Relaxed structures from a DFT study of Si2Cl6 adsorbed on TiN(111), with a full layer of NH in the places of the next N

They can include metastable forms and reference structures, such as a clean host or a free molecule. Learned potentials proposed many of the starting structures, and made any amorphous part.

A slab (Cl6H12N48O12Si2Ti48), relaxed in r2SCAN+rVV10 with the first 48 atoms held:
128
Lattice="10.3475 0 0 -5.1737 8.9612 0 0 0 31" pbc="T T F"
O 1.725 0 5
O 6.898 0 5
O -0.862 1.494 5
O 4.311 1.494 5
O 1.725 2.987 5
O 6.898 2.987 5
O -0.862 4.481 5
O 4.311 4.481 5
O -3.449 5.974 5
O 1.725 5.974 5
O -0.862 7.468 5
O 4.311 7.468 5
Ti 3.449 0 5.95
Ti 8.623 0 5.95
Ti 0.862 1.494 5.95
Ti 6.036 1.494 5.95
Ti -1.725 2.987 5.95
Ti 3.449 2.987 5.95
Ti 0.862 4.481 5.95
Ti 6.036 4.481 5.95
Ti -1.725 5.974 5.95
Ti 3.449 5.974 5.95
Ti -4.311 7.468 5.95
Ti 0.862 7.468 5.95
N 0 0 7.17
N 5.174 0 7.17
N 2.587 1.494 7.17
N 7.761 1.494 7.17
N 0 2.987 7.17
N 5.174 2.987 7.17
N -2.587 4.481 7.17
N 2.587 4.481 7.17
N 0 5.974 7.17
N 5.174 5.974 7.17
N -2.587 7.468 7.17
N 2.587 7.468 7.17
Ti 1.725 0 8.389
Ti 6.898 0 8.389
Ti -0.862 1.494 8.389
Ti 4.311 1.494 8.389
Ti 1.725 2.987 8.389
Ti 6.898 2.987 8.389
Ti -0.862 4.481 8.389
Ti 4.311 4.481 8.389
Ti -3.449 5.974 8.389
Ti 1.725 5.974 8.389
Ti -0.862 7.468 8.389
Ti 4.311 7.468 8.389
N 3.449 0 9.611
N 8.623 0 9.611
N 0.863 1.493 9.611
N 6.036 1.494 9.61
N -1.724 2.987 9.61
N 3.449 2.987 9.61
N 0.862 4.481 9.61
N 6.036 4.481 9.611
N -1.725 5.975 9.611
N 3.449 5.975 9.611
N -4.312 7.468 9.612
N 0.862 7.468 9.611
Ti 0.001 0.001 10.838
Ti 5.175 0.002 10.834
Ti 2.587 1.494 10.835
Ti 7.761 1.494 10.834
Ti 0 2.988 10.833
Ti 5.175 2.987 10.833
Ti -2.586 4.481 10.834
Ti 2.587 4.481 10.834
Ti 0.001 5.974 10.834
Ti 5.174 5.974 10.838
Ti -2.587 7.468 10.838
Ti 2.587 7.468 10.836
N 4.312 1.494 12.05
N 1.724 2.987 12.05
N 6.898 2.987 12.05
N -0.862 4.481 12.05
N 1.725 0 12.054
N 6.898 0.001 12.052
N -0.862 1.494 12.051
N 4.312 4.481 12.05
N -3.449 5.975 12.054
N 1.725 5.974 12.052
N -0.862 7.468 12.051
N 4.312 7.468 12.054
Ti 3.45 0.005 13.285
Ti 8.623 0.003 13.286
Ti 0.867 1.498 13.286
Ti 6.038 1.497 13.284
Ti -1.719 2.988 13.278
Ti 3.455 2.994 13.277
Ti 0.864 4.484 13.284
Ti 6.041 4.484 13.286
Ti -1.723 5.976 13.285
Ti 3.45 5.979 13.287
Ti -4.31 7.472 13.295
Ti 0.861 7.471 13.285
N -0.001 0.001 14.357
N 5.173 0.001 14.358
N 2.589 1.498 14.352
N 7.761 1.496 14.353
N 0.001 2.987 14.357
N 5.175 2.989 14.357
N -2.585 4.479 14.353
N 2.587 4.48 14.353
N -0.001 5.974 14.358
N 5.173 5.974 14.357
N -2.585 7.468 14.354
N 2.585 7.468 14.353
H -0.014 0.024 15.37
H 2.609 1.513 15.365
H 7.749 1.502 15.367
H -0.007 2.977 15.372
H 5.168 2.981 15.372
H 7.777 4.447 15.366
H 2.571 4.455 15.366
H 5.165 5.932 15.37
H -0.005 5.965 15.373
H -2.571 7.457 15.368
H 2.567 7.46 15.367
H -0.005 8.952 15.373
Cl 1.824 0.169 17.626
Cl 8.435 0.143 17.695
Cl -3.31 5.816 17.67
Cl 3.302 5.79 17.675
Si 3.982 7.45 18.637
Si -4.013 7.478 18.613
Cl -3.304 7.515 20.518
Cl 3.313 7.43 20.557

A slab (Cl6H12N48O12Si2Ti48), relaxed in r2SCAN+rVV10 with the first 48 atoms held:
128
Lattice="10.3475 0 0 -5.1737 8.9612 0 0 0 31" pbc="T T F"
O 1.725 0 5
O 6.898 0 5
O -0.862 1.494 5
O 4.311 1.494 5
O 1.725 2.987 5
O 6.898 2.987 5
O -0.862 4.481 5
O 4.311 4.481 5
O -3.449 5.974 5
O 1.725 5.974 5
O -0.862 7.468 5
O 4.311 7.468 5
Ti 3.449 0 5.95
Ti 8.623 0 5.95
Ti 0.862 1.494 5.95
Ti 6.036 1.494 5.95
Ti -1.725 2.987 5.95
Ti 3.449 2.987 5.95
Ti 0.862 4.481 5.95
Ti 6.036 4.481 5.95
Ti -1.725 5.974 5.95
Ti 3.449 5.974 5.95
Ti -4.311 7.468 5.95
Ti 0.862 7.468 5.95
N 0 0 7.17
N 5.174 0 7.17
N 2.587 1.494 7.17
N 7.761 1.494 7.17
N 0 2.987 7.17
N 5.174 2.987 7.17
N -2.587 4.481 7.17
N 2.587 4.481 7.17
N 0 5.974 7.17
N 5.174 5.974 7.17
N -2.587 7.468 7.17
N 2.587 7.468 7.17
Ti 1.725 0 8.389
Ti 6.898 0 8.389
Ti -0.862 1.494 8.389
Ti 4.311 1.494 8.389
Ti 1.725 2.987 8.389
Ti 6.898 2.987 8.389
Ti -0.862 4.481 8.389
Ti 4.311 4.481 8.389
Ti -3.449 5.974 8.389
Ti 1.725 5.974 8.389
Ti -0.862 7.468 8.389
Ti 4.311 7.468 8.389
N 3.449 0 9.611
N 8.623 0 9.61
N 0.862 1.494 9.611
N 6.036 1.494 9.61
N -1.724 2.987 9.611
N 3.449 2.987 9.61
N 0.862 4.481 9.611
N 6.037 4.481 9.61
N -1.724 5.974 9.611
N 3.449 5.975 9.61
N -4.311 7.468 9.611
N 0.862 7.468 9.61
Ti 0 0.001 10.835
Ti 5.174 0 10.834
Ti 2.588 1.495 10.836
Ti 7.761 1.495 10.834
Ti 0 2.988 10.836
Ti 5.174 2.988 10.833
Ti -2.587 4.481 10.835
Ti 2.588 4.482 10.834
Ti 0 5.976 10.835
Ti 5.174 5.974 10.833
Ti -2.586 7.468 10.836
Ti 2.587 7.468 10.833
N 6.898 -0.001 12.049
N 4.311 1.494 12.05
N 4.312 4.481 12.05
N 4.311 7.468 12.049
N 1.725 0 12.052
N -0.862 1.495 12.053
N 1.725 2.987 12.051
N 6.899 2.988 12.051
N -0.863 4.481 12.052
N -3.449 5.974 12.051
N 1.724 5.975 12.05
N -0.862 7.468 12.053
Ti 3.451 0.001 13.286
Ti 8.623 0.005 13.281
Ti 0.864 1.496 13.289
Ti 6.034 1.5 13.277
Ti -1.722 2.989 13.291
Ti 3.451 2.993 13.284
Ti 0.866 4.485 13.282
Ti 6.038 4.483 13.282
Ti -1.721 5.976 13.287
Ti 3.451 5.981 13.281
Ti -4.309 7.469 13.283
Ti 0.864 7.472 13.286
N 0 0 14.349
N 5.175 0.002 14.353
N 2.586 1.492 14.352
N 7.758 1.493 14.352
N 0.002 2.989 14.355
N 5.172 2.987 14.356
N -2.587 4.48 14.359
N 2.588 4.483 14.354
N 0.002 5.974 14.357
N 5.173 5.974 14.353
N -2.589 7.466 14.355
N 2.588 7.47 14.357
H 5.187 0.015 15.367
H 2.607 1.501 15.365
H 7.724 1.462 15.365
H 0.015 2.989 15.37
H 5.166 2.978 15.371
H 2.583 4.493 15.368
H 7.753 4.476 15.373
H 5.162 5.947 15.366
H -0.001 5.961 15.372
H -2.609 7.458 15.37
H 2.588 7.464 15.372
H 5.142 8.932 15.361
Cl 9.323 1.606 17.608
Cl -1.56 8.831 17.647
Cl 2.444 2.972 17.74
Cl 5.306 7.461 17.723
Si 0.182 0.323 18.63
Si 2.386 1.15 18.648
Cl 9.842 0.138 20.535
Cl 3.039 1.342 20.565

A slab (Cl6H12N48O12Si2Ti48), relaxed in r2SCAN+rVV10 with the first 48 atoms held:
128
Lattice="10.3475 0 0 -5.1737 8.9612 0 0 0 31" pbc="T T F"
O 1.725 0 5
O 6.898 0 5
O -0.862 1.494 5
O 4.311 1.494 5
O 1.725 2.987 5
O 6.898 2.987 5
O -0.862 4.481 5
O 4.311 4.481 5
O -3.449 5.974 5
O 1.725 5.974 5
O -0.862 7.468 5
O 4.311 7.468 5
Ti 3.449 0 5.95
Ti 8.623 0 5.95
Ti 0.862 1.494 5.95
Ti 6.036 1.494 5.95
Ti -1.725 2.987 5.95
Ti 3.449 2.987 5.95
Ti 0.862 4.481 5.95
Ti 6.036 4.481 5.95
Ti -1.725 5.974 5.95
Ti 3.449 5.974 5.95
Ti -4.311 7.468 5.95
Ti 0.862 7.468 5.95
N 0 0 7.17
N 5.174 0 7.17
N 2.587 1.494 7.17
N 7.761 1.494 7.17
N 0 2.987 7.17
N 5.174 2.987 7.17
N -2.587 4.481 7.17
N 2.587 4.481 7.17
N 0 5.974 7.17
N 5.174 5.974 7.17
N -2.587 7.468 7.17
N 2.587 7.468 7.17
Ti 1.725 0 8.389
Ti 6.898 0 8.389
Ti -0.862 1.494 8.389
Ti 4.311 1.494 8.389
Ti 1.725 2.987 8.389
Ti 6.898 2.987 8.389
Ti -0.862 4.481 8.389
Ti 4.311 4.481 8.389
Ti -3.449 5.974 8.389
Ti 1.725 5.974 8.389
Ti -0.862 7.468 8.389
Ti 4.311 7.468 8.389
N 3.449 0 9.611
N 8.623 0 9.61
N 0.862 1.493 9.611
N 6.036 1.494 9.611
N -1.725 2.987 9.61
N 3.45 2.987 9.611
N 0.863 4.481 9.61
N 6.036 4.481 9.611
N -1.724 5.974 9.611
N 3.45 5.974 9.611
N -4.311 7.468 9.611
N 0.862 7.468 9.61
Ti 0.001 0 10.834
Ti 5.175 0 10.835
Ti 2.587 1.495 10.836
Ti 7.762 1.495 10.834
Ti 0 2.989 10.833
Ti 5.174 2.989 10.836
Ti -2.586 4.481 10.835
Ti 2.588 4.482 10.834
Ti 0.001 5.975 10.833
Ti 5.174 5.975 10.836
Ti -2.587 7.468 10.836
Ti 2.587 7.468 10.834
N 6.898 0 12.05
N -0.862 1.495 12.049
N 1.725 2.988 12.05
N -0.862 4.48 12.05
N 1.725 -0.001 12.053
N 4.312 1.494 12.052
N 6.899 2.988 12.053
N 4.312 4.482 12.053
N -3.45 5.974 12.052
N 1.725 5.975 12.051
N -0.861 7.468 12.05
N 4.313 7.468 12.052
Ti 3.452 0.006 13.287
Ti 8.624 0.001 13.278
Ti 0.863 1.497 13.282
Ti 6.039 1.499 13.285
Ti -1.722 2.99 13.286
Ti 3.453 2.993 13.285
Ti 0.864 4.482 13.281
Ti 6.04 4.486 13.288
Ti -1.721 5.977 13.279
Ti 3.452 5.978 13.285
Ti -4.308 7.473 13.291
Ti 0.865 7.47 13.285
N 2.588 1.495 14.349
N -0.001 0.002 14.356
N 5.174 0.004 14.352
N 7.763 1.493 14.35
N 0.002 2.987 14.357
N 5.174 2.989 14.357
N -2.584 4.482 14.357
N 2.586 4.482 14.354
N 0 5.974 14.353
N 5.174 5.976 14.359
N -2.583 7.467 14.354
N 2.586 7.47 14.357
H 10.321 0.006 15.37
H 2.558 1.502 15.361
H 7.77 1.457 15.363
H 0.001 2.977 15.372
H 5.162 2.976 15.371
H -2.586 4.478 15.372
H 2.567 4.484 15.368
H -0.011 5.946 15.367
H 5.166 5.965 15.374
H -2.559 7.443 15.367
H 2.578 7.466 15.372
H 0.011 8.937 15.366
Cl -3.272 8.834 17.633
Cl 6.535 1.729 17.727
Cl 3.046 2.982 17.692
Cl 0.281 7.552 17.684
Si 3.11 1.174 18.629
Si 5.328 0.378 18.655
Cl 2.433 1.389 20.535
Cl 5.957 0.135 20.573

A slab (Cl6H12N48O12Si2Ti48), relaxed in r2SCAN+rVV10 with the first 48 atoms held:
128
Lattice="10.3475 0 0 -5.1737 8.9612 0 0 0 31" pbc="T T F"
O 1.725 0 5
O 6.898 0 5
O -0.862 1.494 5
O 4.311 1.494 5
O 1.725 2.987 5
O 6.898 2.987 5
O -0.862 4.481 5
O 4.311 4.481 5
O -3.449 5.974 5
O 1.725 5.974 5
O -0.862 7.468 5
O 4.311 7.468 5
Ti 3.449 0 5.95
Ti 8.623 0 5.95
Ti 0.862 1.494 5.95
Ti 6.036 1.494 5.95
Ti -1.725 2.987 5.95
Ti 3.449 2.987 5.95
Ti 0.862 4.481 5.95
Ti 6.036 4.481 5.95
Ti -1.725 5.974 5.95
Ti 3.449 5.974 5.95
Ti -4.311 7.468 5.95
Ti 0.862 7.468 5.95
N 0 0 7.17
N 5.174 0 7.17
N 2.587 1.494 7.17
N 7.761 1.494 7.17
N 0 2.987 7.17
N 5.174 2.987 7.17
N -2.587 4.481 7.17
N 2.587 4.481 7.17
N 0 5.974 7.17
N 5.174 5.974 7.17
N -2.587 7.468 7.17
N 2.587 7.468 7.17
Ti 1.725 0 8.389
Ti 6.898 0 8.389
Ti -0.862 1.494 8.389
Ti 4.311 1.494 8.389
Ti 1.725 2.987 8.389
Ti 6.898 2.987 8.389
Ti -0.862 4.481 8.389
Ti 4.311 4.481 8.389
Ti -3.449 5.974 8.389
Ti 1.725 5.974 8.389
Ti -0.862 7.468 8.389
Ti 4.311 7.468 8.389
N 0.858 1.498 9.61
N 6.035 1.49 9.609
N -1.727 2.99 9.61
N 3.446 2.986 9.609
N 0.859 4.486 9.61
N 6.033 4.476 9.61
N -1.727 5.977 9.614
N 3.455 5.976 9.611
N -4.306 7.467 9.615
N 0.868 7.467 9.611
N -1.727 8.958 9.614
N 3.456 8.96 9.611
Ti 2.579 1.488 10.833
Ti 7.761 1.491 10.819
Ti -0.007 3 10.831
Ti 5.166 2.975 10.831
Ti -2.593 4.49 10.839
Ti 2.587 4.487 10.816
Ti -0.008 5.985 10.841
Ti 5.187 5.976 10.844
Ti -2.583 7.47 10.843
Ti 2.596 7.469 10.829
Ti -5.159 8.96 10.845
Ti -0.004 8.952 10.833
N 4.305 1.49 12.046
N 9.484 1.493 12.043
N 1.722 2.993 12.04
N 6.896 2.98 12.042
N 4.311 4.482 12.041
N 1.727 5.976 12.045
N 1.725 8.959 12.045
N -0.869 4.486 12.055
N -3.442 5.982 12.069
N -0.876 7.468 12.069
N 4.332 7.468 12.06
N -3.445 8.959 12.066
Ti 3.461 0.081 13.253
Ti 0.864 1.501 13.288
Ti 6.037 1.494 13.29
Ti 3.448 3.011 13.277
Ti 8.624 2.975 13.291
Ti 0.861 4.489 13.291
Ti 6.035 4.475 13.287
Ti -1.721 5.915 13.292
Ti 3.455 5.982 13.292
Ti 0.858 7.473 13.277
Ti 6.034 7.469 13.303
Ti 3.457 8.958 13.293
N -0.001 0.019 14.321
N 5.166 0.002 14.341
N 2.583 1.518 14.334
N 0 2.989 14.34
N 5.171 2.986 14.34
N 7.756 4.443 14.327
N 0.003 5.968 14.332
N 5.178 5.954 14.323
N 2.586 7.468 14.347
N 7.757 1.484 14.351
N 2.585 4.485 14.351
N -2.578 7.414 14.797
H -1.561 7.626 14.87
H 2.614 1.601 15.346
H 7.738 4.492 15.346
H 5.132 5.985 15.342
H 5.146 8.934 15.34
H 7.752 1.474 15.367
H 0.025 2.958 15.356
H 5.144 2.968 15.356
H 2.575 4.47 15.367
H 0.012 6.015 15.353
H 2.559 7.458 15.364
H 0.038 8.944 15.361
Si -2.791 7.375 16.576
Cl 5.343 7.444 17.013
Cl -0.487 7.4 17.089
Cl -2.793 5.422 17.385
Cl 4.066 1.709 17.502
Cl 0.856 1.723 17.554
Si 2.461 0.43 17.83
Cl -2.692 8.857 19.791

A slab (Cl6H12N48O12Si2Ti48), relaxed in rev-vdW-DF2 with the first 48 atoms held:
128
Lattice="10.362 0 0 -5.181 8.9737 0 0 0 31.0434" pbc="T T F"
O 1.727 0 5.007
O 6.908 0 5.007
O -0.863 1.496 5.007
O 4.317 1.496 5.007
O 1.727 2.991 5.007
O 6.908 2.991 5.007
O -0.863 4.487 5.007
O 4.317 4.487 5.007
O -3.454 5.982 5.007
O 1.727 5.982 5.007
O -0.863 7.479 5.007
O 4.317 7.479 5.007
Ti 3.454 0 5.958
Ti 8.635 0 5.958
Ti 0.863 1.496 5.958
Ti 6.045 1.496 5.958
Ti -1.727 2.991 5.958
Ti 3.454 2.991 5.958
Ti 0.863 4.487 5.958
Ti 6.045 4.487 5.958
Ti -1.727 5.982 5.958
Ti 3.454 5.982 5.958
Ti -4.317 7.479 5.958
Ti 0.863 7.479 5.958
N 0 0 7.18
N 5.181 0 7.18
N 2.591 1.496 7.18
N 7.772 1.496 7.18
N 0 2.991 7.18
N 5.181 2.991 7.18
N -2.591 4.487 7.18
N 2.591 4.487 7.18
N 0 5.982 7.18
N 5.181 5.982 7.18
N -2.591 7.479 7.18
N 2.591 7.479 7.18
Ti 1.727 0 8.401
Ti 6.908 0 8.401
Ti -0.863 1.496 8.401
Ti 4.317 1.496 8.401
Ti 1.727 2.991 8.401
Ti 6.908 2.991 8.401
Ti -0.863 4.487 8.401
Ti 4.317 4.487 8.401
Ti -3.454 5.982 8.401
Ti 1.727 5.982 8.401
Ti -0.863 7.479 8.401
Ti 4.317 7.479 8.401
N 3.454 0 9.624
N 8.635 0 9.624
N 0.864 1.496 9.624
N 6.045 1.496 9.623
N -1.726 2.992 9.623
N 3.454 2.992 9.623
N 0.864 4.488 9.623
N 6.045 4.488 9.624
N -1.727 5.983 9.624
N 3.454 5.983 9.624
N -4.318 7.479 9.624
N 0.863 7.479 9.623
Ti 5.181 0.002 10.85
Ti 7.772 1.498 10.849
Ti 0.001 2.993 10.85
Ti 5.182 2.992 10.849
Ti -2.59 4.488 10.85
Ti 2.59 4.488 10.85
Ti 0.001 5.984 10.85
Ti 0.001 0.002 10.853
Ti 2.592 1.497 10.851
Ti 5.182 5.983 10.852
Ti -2.59 7.48 10.853
Ti 2.59 7.479 10.851
N 1.727 0 12.07
N 6.908 0.001 12.066
N -0.863 1.497 12.067
N 4.317 1.496 12.067
N 1.727 2.992 12.067
N 6.908 2.992 12.066
N -0.863 4.487 12.066
N 4.318 4.488 12.066
N -3.454 5.983 12.069
N 1.726 5.983 12.068
N -0.863 7.479 12.067
N 4.318 7.479 12.069
Ti 3.454 0.004 13.302
Ti 8.635 0.003 13.3
Ti 0.867 1.5 13.3
Ti 6.045 1.498 13.298
Ti -1.723 2.992 13.297
Ti 3.458 2.997 13.294
Ti 0.866 4.491 13.301
Ti 6.048 4.489 13.301
Ti -1.726 5.984 13.297
Ti 3.453 5.987 13.3
Ti -4.317 7.481 13.308
Ti 0.861 7.482 13.299
N -0.001 0.001 14.381
N 5.181 0.001 14.384
N 2.592 1.498 14.382
N 7.771 1.497 14.378
N 0 2.991 14.384
N 5.181 2.993 14.383
N -2.589 4.486 14.379
N 2.591 4.487 14.38
N -0.001 5.983 14.383
N 5.179 5.983 14.381
N -2.589 7.476 14.379
N 2.589 7.481 14.376
H -0.01 0.022 15.404
H 2.597 1.515 15.405
H 7.752 1.495 15.401
H -0.004 2.986 15.408
H 5.175 2.981 15.408
H -2.571 4.476 15.402
H 2.594 4.464 15.403
H 5.168 5.942 15.403
H -0.008 5.978 15.408
H -2.577 7.466 15.401
H 2.57 7.473 15.399
H -0.003 8.968 15.408
Cl -3.312 8.816 17.709
Cl 8.507 0.346 17.784
Cl 6.628 5.5 17.768
Cl 2.886 6.008 17.765
Si 6.156 7.263 18.708
Si 3.809 7.565 18.733
Cl -3.492 7.206 20.626
Cl 3.134 7.641 20.665

A slab (Cl6H12N48O12Si2Ti48), relaxed in vdW-DF2 with the first 48 atoms held:
128
Lattice="10.6041 0 0 -5.3021 9.1834 0 0 0 31.7688" pbc="T T F"
O 1.768 0 5.124
O 7.069 0 5.124
O -0.883 1.531 5.124
O 4.418 1.531 5.124
O 1.768 3.061 5.124
O 7.069 3.061 5.124
O -0.883 4.592 5.124
O 4.418 4.592 5.124
O -3.535 6.122 5.124
O 1.768 6.122 5.124
O -0.883 7.653 5.124
O 4.418 7.653 5.124
Ti 3.534 0 6.098
Ti 8.837 0 6.098
Ti 0.883 1.531 6.098
Ti 6.186 1.531 6.098
Ti -1.768 3.061 6.098
Ti 3.534 3.061 6.098
Ti 0.883 4.592 6.098
Ti 6.186 4.592 6.098
Ti -1.768 6.122 6.098
Ti 3.534 6.122 6.098
Ti -4.418 7.653 6.098
Ti 0.883 7.653 6.098
N 0 0 7.348
N 5.302 0 7.348
N 2.651 1.531 7.348
N 7.953 1.531 7.348
N 0 3.061 7.348
N 5.302 3.061 7.348
N -2.651 4.592 7.348
N 2.651 4.592 7.348
N 0 6.122 7.348
N 5.302 6.122 7.348
N -2.651 7.653 7.348
N 2.651 7.653 7.348
Ti 1.768 0 8.597
Ti 7.069 0 8.597
Ti -0.883 1.531 8.597
Ti 4.418 1.531 8.597
Ti 1.768 3.061 8.597
Ti 7.069 3.061 8.597
Ti -0.883 4.592 8.597
Ti 4.418 4.592 8.597
Ti -3.535 6.122 8.597
Ti 1.768 6.122 8.597
Ti -0.883 7.653 8.597
Ti 4.418 7.653 8.597
N 3.535 0 9.848
N 8.837 0 9.848
N 0.884 1.531 9.848
N 6.186 1.531 9.847
N -1.767 3.062 9.847
N 3.535 3.062 9.847
N 0.884 4.592 9.847
N 6.186 4.593 9.848
N -1.768 6.123 9.848
N 3.535 6.123 9.848
N -4.418 7.653 9.848
N 0.884 7.653 9.847
Ti 0.001 0.002 11.105
Ti 5.304 0.002 11.102
Ti 2.652 1.533 11.102
Ti 7.953 1.533 11.102
Ti 0 3.063 11.101
Ti 5.302 3.062 11.101
Ti -2.649 4.592 11.102
Ti 2.651 4.592 11.101
Ti 0.001 6.124 11.102
Ti 5.303 6.124 11.105
Ti -2.651 7.654 11.105
Ti 2.65 7.654 11.103
N 1.767 0 12.347
N 7.069 0.001 12.346
N -0.884 1.531 12.345
N 4.419 1.531 12.345
N 1.767 3.062 12.345
N 7.069 3.061 12.345
N -0.883 4.592 12.345
N 4.418 4.592 12.345
N -3.535 6.123 12.347
N 1.767 6.122 12.345
N -0.883 7.653 12.345
N 4.419 7.653 12.348
Ti 3.535 0.005 13.613
Ti 8.837 0.002 13.614
Ti 0.888 1.536 13.615
Ti 6.188 1.533 13.616
Ti -1.763 3.061 13.613
Ti 3.54 3.068 13.614
Ti 0.885 4.596 13.614
Ti 6.19 4.594 13.614
Ti -1.767 6.123 13.615
Ti 3.535 6.127 13.615
Ti -4.418 7.657 13.627
Ti 0.881 7.656 13.617
N -0.001 0.001 14.694
N 5.301 0 14.697
N 2.653 1.534 14.691
N 7.954 1.531 14.694
N 0.001 3.06 14.696
N 5.303 3.063 14.696
N -2.65 4.59 14.693
N 2.651 4.592 14.692
N -0.001 6.122 14.697
N 5.302 6.122 14.694
N -2.649 7.655 14.691
N 2.649 7.652 14.689
H -0.011 0.031 15.712
H 2.663 1.534 15.71
H 7.95 1.534 15.713
H -0.002 3.058 15.716
H 5.302 3.058 15.716
H 2.638 4.587 15.711
H 7.956 4.573 15.712
H -0.005 6.117 15.716
H 5.295 6.083 15.712
H -2.631 7.649 15.709
H 2.635 7.65 15.708
H -0.006 9.18 15.716
Cl 1.759 0.321 18.108
Cl 3.541 5.791 18.127
Cl -3.256 6.133 18.082
Cl 3.251 9.161 18.102
Si 4.108 7.545 19.092
Si -4.103 7.751 19.078
Cl 3.407 7.502 21.043
Cl -3.384 7.795 21.022
